Relaxed structures from a DFT study of a Ge vacancy near the interface of SiO2 on Si0.75Ge0.25(001) strained to Si

They can include metastable forms and reference structures, such as a clean host or a free molecule. Learned potentials proposed many of the starting structures, and made any amorphous part.

A periodic cell (Ge19H6O69Si113, charge -2), relaxed in r2SCAN:
207
Lattice="10.8886 0 0 0 10.8886 0 0.5327 0.1803 30.2467" pbc="T T T"
O 2.829 8.194 0.134
O 8.346 2.703 0.232
Si 4.412 4.117 0.629
Si 1.67 7.102 0.587
Si 3.95 9.312 0.627
Si 1.293 1.274 0.711
Si 7.264 1.563 0.749
Si 9.154 9.097 0.736
Si 9.454 3.774 0.837
Si 7.465 7.369 0.754
Si 2.818 5.41 1.831
Si 5.592 8.19 1.94
Si 2.836 0.029 1.967
Si 5.696 2.763 2.034
Si 8.331 5.515 1.967
Si 0.108 8.197 1.957
Si 8.301 10.843 2.082
Si 0.059 2.599 2.176
Si 4.235 1.396 3.311
Si 1.517 4.066 3.309
Si 4.21 6.755 3.254
Si 1.482 9.539 3.343
Si 7.01 4.131 3.392
Si 9.716 6.798 3.367
Si 6.868 9.541 3.399
Si 9.626 1.26 3.514
Si 2.901 2.757 4.693
Ge 5.532 5.413 4.738
Si 2.88 8.152 4.652
Si 8.312 8.177 4.703
Si 8.322 2.735 4.776
Ge 0.155 5.402 4.753
Ge 0.137 10.806 4.845
Ge 5.525 10.902 4.78
Ge 1.552 1.396 6.123
Ge 1.547 6.817 6.137
Ge 6.947 6.816 6.111
Si 4.171 9.484 6.125
Ge 6.949 1.386 6.182
Si 4.202 4.047 6.179
Si 9.676 4.045 6.164
Si 9.624 9.457 6.2
Si 0.161 2.718 7.529
Si 8.297 5.411 7.488
Si 11.013 8.13 7.55
Si 5.561 8.167 7.502
Si 2.865 10.867 7.506
Si 5.566 2.712 7.575
Si 2.875 5.429 7.556
Si 8.307 10.861 7.563
Si 4.218 1.301 8.901
Si 9.692 1.362 8.887
Si 1.514 4.051 8.91
Si 6.976 4.065 8.892
Si 4.217 6.832 8.903
Si 9.624 6.755 8.869
Si 1.498 9.531 8.866
Si 6.933 9.47 8.895
Si 2.906 2.696 10.253
Si 8.376 2.738 10.257
Ge 5.591 5.436 10.267
Ge 10.938 5.367 10.268
Si 8.302 8.117 10.259
Si 2.872 8.24 10.255
Ge 5.544 10.779 10.314
Ge 11.012 10.85 10.298
Ge 1.418 6.883 11.54
Ge 7.011 1.325 11.581
Si 4.243 4.043 11.636
Ge 1.567 1.342 11.689
Ge 6.978 6.775 11.747
Si 9.618 9.459 11.66
Si 9.637 4.043 11.792
Si 4.19 9.458 11.824
Si 2.785 5.486 12.809
Si 5.736 2.737 12.947
Si 8.263 10.786 13.017
Si 11.094 2.693 13.081
Si 10.959 8.147 13.06
Si 8.243 5.361 13.218
Si 5.525 8.007 13.19
Si 2.913 10.938 13.196
Si 9.712 1.217 14.302
Si 1.638 4.152 14.309
Si 4.345 1.612 14.411
Si 4.125 6.453 14.435
Si 1.506 9.43 14.426
Si 9.592 6.839 14.502
Si 6.869 9.496 14.458
Si 6.805 4.036 14.602
Si 3.927 3.928 15.214
Si 8.433 2.638 15.637
Ge 11.102 5.453 15.733
Si 2.896 8.021 15.731
Si 11.073 10.837 15.754
Ge 5.574 0.115 15.862
Si 8.235 8.221 15.902
O 1.245 1.08 16.379
Si 10.117 3.671 16.925
Si 7.326 1.214 17.115
Si 4.034 9.576 17.055
Si 9.432 9.809 17.149
Si 1.748 6.566 17.164
Ge 6.731 7.004 17.389
Si 0.963 2.205 17.524
Si 3.491 4.051 17.486
H 2.981 10.432 17.679
O 8.376 10.965 17.675
O 2.791 5.488 17.83
O 2.401 2.886 17.93
H 9.61 4.099 18.246
O 6.76 2.08 18.386
O 4.864 3.956 18.353
O 1.011 7.288 18.424
O 9.944 9.059 18.526
Si 5.451 8.574 18.593
O 0.335 1.337 18.77
Si 6.228 3.449 19.065
O 7.428 4.53 19.177
O 9.517 6.452 19.182
Si 10.547 7.704 19.185
Si 7.897 6.116 19.321
O 5.938 9.905 19.493
O 4.758 7.596 19.765
Si 10.887 1.277 20.334
O 5.787 3.1 20.581
O 9.291 1.204 20.69
O 10.988 8.125 20.7
O 0.648 10.795 20.939
O 0.6 2.622 20.98
O 7.723 6.37 20.966
Si 5.612 10.437 20.975
O 4.584 0.794 21.062
O 3.208 2.989 21.26
Si 4.564 7.704 21.356
Si 4.672 2.359 21.46
O 1.559 4.999 21.633
Si 10.882 9.463 21.593
O 6.99 10.97 21.629
O 3.032 7.3 21.715
Si 8.56 0.297 21.824
Si 1.738 3.378 21.816
O 4.935 9.22 21.823
O 9.305 9.749 21.868
O 5.491 6.69 22.215
Si 6.999 6.138 22.379
Si 2.314 6.111 22.53
O 6.981 4.575 22.857
O 5.175 2.568 22.996
O 0.742 9.218 23.006
O 8.75 1.014 23.264
O 1.5 2.893 23.34
O 3.443 5.271 23.339
O 1.331 6.736 23.648
O 7.687 6.978 23.6
Si 6.19 3.53 23.81
H 1.993 3.308 24.054
Si 0.647 8.102 24.16
O 10.01 7.769 24.495
Si 8.083 1.238 24.705
O 7.183 2.583 24.671
O 5.336 4.401 24.885
Si 3.913 5.149 24.864
Si 8.57 7.233 24.921
O 7.192 10.819 25.128
O 2.754 4.231 25.549
O 4.027 6.604 25.547
O 1.355 8.65 25.494
O 9.304 1.463 25.747
O 8.726 5.831 25.742
O 7.945 8.376 25.901
O 5.43 8.855 25.938
Si 6.881 9.577 26.13
H 2.827 10.627 26.073
O 0.754 2.707 26.386
Si 4.535 7.686 26.637
Si 2.139 9.464 26.644
Si 2.032 3.586 26.839
Si 10.148 2.254 26.865
O 9.356 3.631 27.216
Si 8.966 5.21 27.215
O 3.243 8.431 27.275
O 3.112 2.632 27.568
O 5.284 4.167 27.64
O 6.925 10.204 27.632
O 5.392 6.852 27.744
O 1.623 4.801 27.81
O 1.088 9.986 27.761
O 10.177 6.048 27.926
O 5.364 1.458 27.961
O 7.594 5.379 28.046
O 10.342 1.207 28.095
Si 4.566 2.834 28.241
Si 6.012 5.464 28.316
Si 6.159 0.248 28.71
Si 0.577 5.55 28.785
Si 11.019 10.786 28.791
O 9.918 9.756 29.399
O 1.383 6.757 29.494
O 5.118 10.205 29.532
H 7.717 7.319 29.564
O 7.235 0.955 29.675
O 4.422 3.131 29.826
O 10.922 4.472 29.847
O 5.757 5.381 29.92
H 2.357 2.401 29.974
O 0.963 0.357 30.091

A periodic cell (Ge19H6O69Si113, charge +2), relaxed in r2SCAN:
207
Lattice="10.8886 0 0 0 10.8886 0 0.5327 0.1803 30.2467" pbc="T T T"
O 2.814 8.16 0.167
O 8.335 2.666 0.259
Si 4.383 4.103 0.626
Si 1.654 7.067 0.597
Si 3.934 9.286 0.623
Si 1.269 1.238 0.694
Si 9.132 9.072 0.724
Si 7.241 1.535 0.754
Si 9.453 3.74 0.825
Si 7.448 7.336 0.751
Si 2.805 5.384 1.867
Si 5.579 8.159 1.943
Si 5.666 2.738 2.042
Si 8.318 5.482 1.963
Si 0.082 8.169 1.964
Si 2.812 10.886 1.968
Si 8.282 10.808 2.091
Si 0.053 2.569 2.178
Si 4.207 1.359 3.314
Si 1.498 4.027 3.325
Si 4.204 6.731 3.266
Si 1.466 9.508 3.339
Si 6.994 4.104 3.387
Si 9.696 6.762 3.371
Si 6.851 9.503 3.406
Si 9.612 1.234 3.507
Si 2.869 2.705 4.718
Si 2.864 8.125 4.663
Si 8.291 8.133 4.718
Si 8.305 2.705 4.779
Ge 0.133 5.364 4.765
Ge 5.531 5.389 4.754
Ge 0.116 10.771 4.844
Ge 5.499 10.861 4.786
Ge 1.535 6.777 6.134
Si 4.155 9.445 6.143
Ge 1.518 1.332 6.158
Ge 6.927 1.35 6.17
Si 4.188 4.008 6.163
Si 9.657 4.006 6.178
Ge 6.944 6.777 6.152
Si 9.613 9.419 6.192
Si 2.869 5.387 7.548
Si 8.302 5.367 7.539
Si 5.536 8.126 7.539
Si 11.002 8.092 7.546
Si 5.538 2.673 7.566
Si 11.008 2.671 7.566
Si 2.838 10.802 7.55
Si 8.284 10.823 7.55
Si 4.193 1.275 8.902
Si 9.638 1.299 8.913
Si 1.514 4.009 8.896
Si 6.932 4.014 8.895
Si 9.654 6.729 8.899
Si 4.206 6.756 8.926
Si 1.487 9.43 8.909
Si 6.927 9.451 8.896
Si 2.888 2.677 10.263
Si 8.268 2.668 10.287
Ge 5.587 5.373 10.32
Ge 11.013 5.354 10.299
Si 2.844 8.097 10.317
Si 8.293 8.094 10.25
Ge 5.517 10.764 10.314
Ge 10.989 10.784 10.302
Ge 1.55 1.297 11.649
Ge 6.901 1.294 11.692
Si 4.216 3.997 11.697
Si 9.621 3.998 11.665
Ge 6.99 6.758 11.742
Si 9.607 9.4 11.666
Ge 1.518 6.713 11.755
Si 4.2 9.37 11.759
Si 10.992 2.644 12.969
Si 8.215 10.725 13.025
Si 5.534 2.69 13.143
Si 2.926 5.318 13.142
Si 8.363 5.385 13.15
Si 10.934 8.061 13.078
Si 2.889 10.816 13.083
Si 5.554 8.012 13.187
Si 9.622 1.232 14.218
Si 1.465 9.421 14.323
Si 7.051 3.94 14.394
Si 1.463 3.953 14.359
Si 4.251 1.259 14.535
Si 6.893 9.427 14.487
Si 4.306 6.572 14.635
Si 9.683 6.741 14.597
Si 10.966 10.802 15.586
Si 2.504 2.327 15.708
Si 8.439 2.607 15.718
Si 2.854 8.158 15.702
Ge 0.325 5.381 15.891
Si 8.242 8.132 15.9
Ge 5.637 10.854 15.963
O 1.154 1.153 16.202
Si 4.954 5.731 16.937
Si 10.053 3.687 17.051
Si 3.959 9.619 17.135
Si 9.46 9.759 17.135
Si 7.338 1.167 17.182
Si 1.982 6.596 17.174
O 2.384 2.757 17.328
O 5.493 4.269 17.488
Si 0.842 2.183 17.578
O 3.415 5.855 17.573
Ge 6.805 7.217 17.636
H 2.974 10.593 17.69
O 8.425 10.92 17.696
O 6.817 2.134 18.392
H 9.538 4.024 18.385
O 10.178 8.99 18.376
O 1.191 7.105 18.501
Si 5.358 8.7 18.721
O 0.447 1.224 18.793
Si 6.295 3.629 18.78
O 7.548 4.589 19.193
O 9.587 6.501 19.168
Si 10.719 7.674 19.184
Si 8.004 6.147 19.438
O 5.977 10.013 19.474
O 4.783 7.68 19.867
O 5.327 3.494 20.048
Si 10.895 1.312 20.381
O 9.292 1.233 20.653
O 11.111 8.191 20.657
O 4.65 1.02 20.768
O 0.533 2.755 20.849
Si 5.601 10.625 20.937
O 7.763 6.5 21.001
O 0.658 10.864 21.029
Si 4.597 2.586 21.178
O 3.068 3.031 21.226
Si 4.571 7.876 21.474
O 6.982 0.204 21.606
O 1.541 5.136 21.593
Si 10.872 9.49 21.6
O 9.263 9.726 21.677
Si 8.567 0.3 21.792
Si 1.632 3.507 21.779
O 3.06 7.412 21.792
O 4.842 9.455 21.775
O 5.592 6.964 22.326
Si 7.068 6.312 22.463
O 5.321 2.764 22.605
Si 2.321 6.189 22.557
O 7.015 4.742 22.855
O 0.619 9.231 23.04
O 8.838 0.893 23.261
O 1.298 3.018 23.272
O 3.454 5.304 23.303
O 7.861 7.104 23.623
Si 6.22 3.581 23.669
O 1.345 6.794 23.68
H 1.777 3.374 24.03
Si 0.688 8.159 24.241
O 7.184 2.545 24.443
Si 8.079 1.211 24.654
O 5.289 4.283 24.793
Si 3.905 5.107 24.838
O 10.119 7.785 24.762
Si 8.634 7.277 25.037
O 7.161 10.821 25.101
O 1.532 8.807 25.43
O 2.712 4.212 25.492
O 4.08 6.537 25.557
O 9.248 1.494 25.731
O 8.676 5.838 25.798
O 5.428 8.828 25.912
O 7.954 8.415 25.966
Si 6.855 9.591 26.129
H 2.962 10.696 26.308
O 0.731 2.686 26.35
Si 4.557 7.651 26.636
Si 2.225 9.495 26.713
Si 10.13 2.239 26.85
Si 2.001 3.577 26.801
O 9.361 3.618 27.241
Si 8.948 5.189 27.258
O 3.268 8.376 27.301
O 3.083 2.643 27.55
O 5.256 4.174 27.642
O 6.877 10.226 27.623
O 1.587 4.797 27.768
O 5.431 6.851 27.754
O 1.094 9.925 27.798
O 5.328 1.467 27.987
O 10.146 6.041 27.974
O 10.336 1.163 28.058
O 7.589 5.323 28.113
Si 4.527 2.844 28.235
Si 6.003 5.452 28.334
Si 6.117 0.249 28.712
Si 0.566 5.521 28.78
Si 11.001 10.752 28.778
O 9.891 9.73 29.399
O 1.383 6.707 29.518
O 5.087 10.194 29.543
H 7.689 7.286 29.566
O 7.199 0.929 29.7
O 4.37 3.138 29.828
O 10.934 4.428 29.852
O 5.724 5.378 29.943
H 2.346 2.357 29.959
O 0.908 0.331 30.108

A periodic cell (Ge19H6O69Si113, charge +1, net moment 1 μB), relaxed in r2SCAN:
207
Lattice="10.8886 0 0 0 10.8886 0 0.5327 0.1803 30.2467" pbc="T T T"
O 2.818 8.158 0.165
O 8.333 2.669 0.256
Si 4.387 4.104 0.639
Si 1.658 7.067 0.61
Si 3.935 9.285 0.634
Si 1.276 1.243 0.709
Si 9.139 9.075 0.741
Si 7.243 1.537 0.766
Si 9.45 3.74 0.835
Si 7.455 7.341 0.762
Si 2.807 5.383 1.87
Si 5.582 8.161 1.948
Si 5.67 2.739 2.048
Si 8.324 5.483 1.967
Si 0.09 8.169 1.97
Si 2.816 10.884 1.975
Si 8.283 10.812 2.098
Si 0.048 2.567 2.185
Si 4.212 1.359 3.324
Si 1.501 4.023 3.331
Si 4.21 6.73 3.275
Si 7 4.104 3.396
Si 9.702 6.761 3.379
Si 1.47 9.507 3.353
Si 6.854 9.503 3.415
Si 9.614 1.231 3.523
Si 2.873 2.704 4.719
Si 2.87 8.123 4.664
Si 8.296 8.134 4.719
Si 8.309 2.705 4.783
Ge 0.137 5.361 4.768
Ge 5.537 5.386 4.756
Ge 5.503 10.86 4.791
Ge 0.121 10.77 4.85
Ge 1.54 6.777 6.138
Ge 1.523 1.335 6.167
Ge 6.933 1.35 6.179
Si 4.193 4.006 6.169
Si 9.661 4.004 6.186
Ge 6.949 6.777 6.156
Si 4.158 9.444 6.15
Si 9.615 9.418 6.2
Si 2.876 5.385 7.545
Si 8.304 5.366 7.538
Si 5.542 8.125 7.537
Si 11.005 8.088 7.545
Si 5.542 2.671 7.567
Si 11.013 2.67 7.567
Si 2.843 10.802 7.55
Si 8.29 10.821 7.552
Si 4.197 1.275 8.908
Si 9.636 1.304 8.92
Si 1.519 4.013 8.898
Si 6.935 4.014 8.902
Si 9.656 6.727 8.903
Si 4.21 6.756 8.928
Si 1.486 9.433 8.91
Si 6.926 9.452 8.9
Si 8.294 8.092 10.247
Si 2.896 2.679 10.261
Si 8.271 2.668 10.286
Ge 11.019 5.349 10.294
Ge 5.587 5.375 10.318
Si 2.846 8.1 10.31
Ge 5.522 10.761 10.315
Ge 10.991 10.783 10.296
Ge 1.549 1.302 11.645
Ge 6.888 1.306 11.699
Si 4.217 4 11.703
Si 9.621 4.009 11.667
Ge 6.991 6.759 11.745
Si 9.602 9.404 11.665
Ge 1.518 6.718 11.751
Si 4.199 9.37 11.761
Si 10.991 2.641 12.957
Si 8.214 10.729 13.013
Si 5.544 2.702 13.139
Si 2.924 5.326 13.137
Si 8.363 5.375 13.137
Si 10.932 8.065 13.07
Si 2.887 10.819 13.078
Si 5.551 8.009 13.183
Si 9.615 1.238 14.219
Si 1.457 3.958 14.348
Si 1.457 9.43 14.322
Si 7.003 4.004 14.439
Si 4.248 1.272 14.522
Si 6.888 9.434 14.475
Si 4.288 6.587 14.643
Si 9.674 6.744 14.579
Si 10.96 10.807 15.573
Si 2.498 2.335 15.697
Si 8.427 2.618 15.685
Si 2.842 8.17 15.699
Ge 0.315 5.386 15.879
Si 8.239 8.139 15.887
Ge 5.632 10.864 15.952
O 1.148 1.158 16.199
Si 4.933 5.741 16.916
Si 10.036 3.687 17.032
Si 3.953 9.631 17.127
Si 9.453 9.769 17.121
Si 7.338 1.184 17.159
Si 1.968 6.607 17.163
O 2.374 2.767 17.32
O 5.47 4.28 17.486
Si 0.831 2.194 17.562
O 3.4 5.871 17.577
Ge 6.794 7.221 17.617
H 2.979 10.607 17.698
O 8.42 10.933 17.686
O 6.808 2.143 18.378
H 9.53 4.033 18.369
O 10.163 9.002 18.375
O 1.177 7.113 18.495
Si 5.353 8.702 18.708
O 0.444 1.242 18.79
Si 6.283 3.636 18.763
O 7.532 4.598 19.188
O 9.575 6.509 19.165
Si 10.706 7.683 19.171
Si 7.988 6.157 19.423
O 5.978 10.009 19.475
O 4.781 7.686 19.865
O 5.322 3.494 20.041
Si 10.89 1.32 20.373
O 11.1 8.194 20.65
O 9.288 1.242 20.654
O 4.646 1.02 20.767
O 0.528 2.757 20.861
Si 5.6 10.625 20.931
O 7.756 6.503 20.994
O 0.651 10.87 21.021
Si 4.597 2.587 21.17
O 3.067 3.03 21.233
Si 4.571 7.88 21.468
O 6.977 0.21 21.605
O 1.542 5.137 21.594
Si 10.866 9.494 21.588
O 9.257 9.732 21.675
Si 8.563 0.306 21.788
Si 1.631 3.509 21.782
O 3.06 7.416 21.793
O 4.841 9.458 21.777
O 5.589 6.968 22.327
Si 7.066 6.317 22.456
O 5.323 2.765 22.598
Si 2.319 6.194 22.555
O 7.013 4.747 22.855
O 0.615 9.238 23.029
O 8.832 0.893 23.261
O 1.3 3.027 23.279
O 3.449 5.311 23.307
O 7.863 7.105 23.619
Si 6.218 3.583 23.664
O 1.337 6.8 23.674
H 1.776 3.388 24.035
Si 0.686 8.168 24.233
O 7.183 2.549 24.44
Si 8.078 1.215 24.654
O 5.285 4.281 24.789
Si 3.904 5.109 24.841
O 10.117 7.8 24.758
Si 8.634 7.282 25.033
O 7.157 10.827 25.106
O 1.538 8.816 25.417
O 2.71 4.215 25.496
O 4.084 6.539 25.558
O 9.249 1.499 25.727
O 8.685 5.846 25.796
O 5.425 8.833 25.92
O 7.95 8.42 25.961
Si 6.853 9.596 26.135
H 2.962 10.697 26.314
O 0.733 2.689 26.355
Si 4.555 7.653 26.642
Si 2.22 9.497 26.712
Si 2.003 3.58 26.809
Si 10.13 2.241 26.853
O 9.359 3.623 27.234
Si 8.952 5.195 27.259
O 3.259 8.373 27.297
O 3.088 2.646 27.552
O 5.259 4.176 27.641
O 6.878 10.231 27.628
O 1.587 4.8 27.772
O 5.428 6.851 27.758
O 1.079 9.924 27.784
O 5.329 1.466 27.988
O 10.152 6.042 27.974
O 10.332 1.163 28.056
O 7.588 5.33 28.105
Si 4.532 2.846 28.242
Si 6.004 5.452 28.34
Si 6.118 0.251 28.724
Si 0.567 5.521 28.792
Si 11.003 10.755 28.783
O 9.898 9.738 29.411
O 1.385 6.706 29.525
O 5.086 10.192 29.545
H 7.701 7.291 29.576
O 7.2 0.933 29.704
O 4.38 3.141 29.83
O 10.929 4.423 29.85
O 5.729 5.376 29.945
H 2.356 2.375 29.988
O 0.935 0.342 30.089

A periodic cell (Ge19H6O69Si113), relaxed in r2SCAN:
207
Lattice="10.8886 0 0 0 10.8886 0 0.5327 0.1803 30.2467" pbc="T T T"
O 2.809 8.202 0.157
O 8.324 2.708 0.256
Si 4.4 4.121 0.641
Si 1.655 7.104 0.606
Si 3.928 9.327 0.633
Si 1.272 1.294 0.716
Si 9.142 9.11 0.745
Si 7.243 1.569 0.774
Si 9.436 3.781 0.846
Si 7.448 7.383 0.763
Si 2.808 5.417 1.855
Si 5.573 8.206 1.946
Si 2.809 0.039 1.977
Si 8.309 5.525 1.974
Si 0.088 8.203 1.973
Si 5.671 2.77 2.061
Si 8.285 10.849 2.101
Si 10.924 2.609 2.192
Si 4.201 1.403 3.332
Si 1.492 4.072 3.327
Si 4.197 6.776 3.269
Si 6.987 4.149 3.408
Si 9.689 6.805 3.382
Si 1.459 9.551 3.355
Si 6.844 9.55 3.414
Si 9.603 1.274 3.531
Si 2.864 2.759 4.72
Si 2.858 8.167 4.666
Si 8.284 8.182 4.72
Si 8.297 2.749 4.791
Ge 0.126 5.408 4.768
Ge 5.518 5.44 4.758
Ge 5.495 10.907 4.796
Ge 0.112 10.815 4.856
Ge 1.52 6.828 6.143
Ge 1.511 1.392 6.161
Ge 6.915 1.403 6.189
Si 4.171 4.073 6.177
Si 9.649 4.053 6.188
Ge 6.932 6.831 6.156
Si 4.143 9.494 6.151
Si 9.595 9.468 6.205
Si 8.287 5.418 7.533
Si 10.986 8.141 7.549
Si 5.528 8.181 7.54
Si 2.833 10.867 7.544
Si 5.527 2.743 7.566
Si 11.001 2.719 7.567
Si 2.844 5.441 7.564
Si 8.273 10.873 7.562
Si 4.177 1.358 8.898
Si 9.623 1.362 8.923
Si 1.488 4.056 8.922
Si 6.925 4.074 8.911
Si 4.181 6.829 8.929
Si 9.634 6.772 8.901
Si 1.461 9.51 8.897
Si 6.901 9.513 8.912
Si 8.276 8.137 10.244
Si 2.871 2.724 10.288
Si 8.269 2.723 10.295
Ge 5.545 5.428 10.306
Ge 10.969 5.385 10.309
Si 2.828 8.21 10.297
Ge 10.975 10.849 10.308
Ge 5.509 10.87 10.302
Ge 1.517 1.353 11.696
Ge 6.888 1.375 11.716
Si 9.586 4.044 11.726
Si 4.198 4.055 11.715
Ge 1.499 6.788 11.681
Ge 6.926 6.836 11.725
Si 4.149 9.544 11.742
Si 9.576 9.462 11.66
Si 10.988 2.689 13.038
Si 10.925 8.101 13.024
Si 8.209 10.784 13.029
Si 8.227 5.389 13.13
Si 2.925 5.475 13.076
Si 5.499 8.18 13.088
Si 5.539 2.746 13.152
Si 2.861 10.923 13.187
Si 9.633 1.221 14.281
Si 1.506 4.08 14.312
Si 1.438 9.4 14.347
Si 4.42 6.666 14.514
Si 9.535 6.825 14.451
Si 6.833 9.511 14.479
Si 4.191 1.468 14.614
Si 6.91 4.059 14.576
Si 10.924 10.704 15.642
Si 8.365 2.571 15.698
Ge 10.959 5.353 15.714
Si 2.957 8.121 15.655
Si 3.034 3.175 15.868
Si 8.126 8.099 15.858
Ge 5.564 10.944 15.977
O 3.971 4.476 16.178
Si 5.556 5.064 16.274
O 1.073 0.852 16.391
Si 1.48 6.817 16.833
Si 10.044 3.584 16.973
Si 3.969 9.581 17.149
Si 9.376 9.65 17.086
Si 7.342 1.126 17.239
O 2.35 2.79 17.335
Si 0.879 2.076 17.436
Ge 6.783 6.91 17.504
O 5.923 4.008 17.553
O 8.39 10.829 17.657
H 2.981 10.444 17.854
H 9.615 4.015 18.313
O 1.086 7.208 18.346
O 10.01 8.944 18.426
O 7.03 1.933 18.631
Si 5.368 8.474 18.616
O 0.46 1.377 18.834
Si 6.523 3.456 18.924
Si 10.647 7.67 19.19
O 9.62 6.423 19.252
O 7.722 4.434 19.449
O 6.032 9.765 19.419
Si 8.032 6.041 19.46
O 4.706 7.522 19.79
O 5.421 3.383 20.102
Si 10.911 1.294 20.383
O 11.171 8.157 20.633
O 4.741 0.892 20.713
O 9.309 1.143 20.651
Si 5.651 10.456 20.842
O 7.741 6.523 21.001
O 0.705 10.825 20.977
O 0.507 2.668 21.051
Si 4.648 2.449 21.166
O 3.107 2.886 21.196
Si 4.521 7.764 21.386
O 1.582 5.009 21.639
Si 10.959 9.457 21.581
O 7.024 10.887 21.559
O 4.822 9.334 21.689
O 9.354 9.656 21.737
Si 8.595 0.201 21.774
Si 1.71 3.384 21.842
O 3.01 7.33 21.758
O 5.516 6.848 22.265
Si 7.01 6.256 22.424
O 5.317 2.635 22.632
Si 2.319 6.113 22.565
O 6.987 4.676 22.797
O 0.758 9.191 23.007
O 8.809 0.845 23.236
O 3.475 5.278 23.329
O 1.514 2.913 23.369
Si 6.217 3.521 23.642
O 7.708 7.051 23.648
O 1.333 6.721 23.685
H 1.989 3.339 24.091
Si 0.667 8.102 24.193
O 7.214 2.535 24.442
O 10.034 7.784 24.545
Si 8.105 1.199 24.64
O 5.311 4.24 24.782
Si 3.951 5.099 24.854
Si 8.591 7.265 24.983
O 7.189 10.826 25.135
O 2.755 4.239 25.546
O 4.154 6.538 25.546
O 1.398 8.683 25.49
O 9.302 1.505 25.684
O 8.712 5.845 25.771
O 5.451 8.846 25.942
O 7.977 8.41 25.958
Si 6.887 9.593 26.155
H 2.884 10.622 26.157
O 0.757 2.714 26.372
Si 4.578 7.659 26.64
Si 2.175 9.449 26.679
Si 10.148 2.251 26.832
Si 2.029 3.592 26.839
O 9.36 3.624 27.213
Si 8.968 5.201 27.236
O 3.259 8.367 27.263
O 3.109 2.642 27.57
O 5.275 4.19 27.64
O 6.911 10.225 27.651
O 1.619 4.802 27.817
O 5.434 6.867 27.775
O 1.11 9.946 27.797
O 10.176 6.045 27.941
O 10.334 1.169 28.034
O 5.366 1.481 27.971
O 7.606 5.353 28.085
Si 4.56 2.853 28.244
Si 6.023 5.466 28.341
Si 6.138 0.264 28.725
Si 0.575 5.545 28.797
Si 11.018 10.78 28.781
O 9.915 9.764 29.413
O 1.376 6.748 29.519
O 5.085 10.224 29.539
H 7.698 7.33 29.575
O 7.207 0.955 29.713
O 4.413 3.145 29.831
O 10.913 4.468 29.862
O 5.757 5.382 29.945
H 2.355 2.44 30.009
O 0.943 0.397 30.077
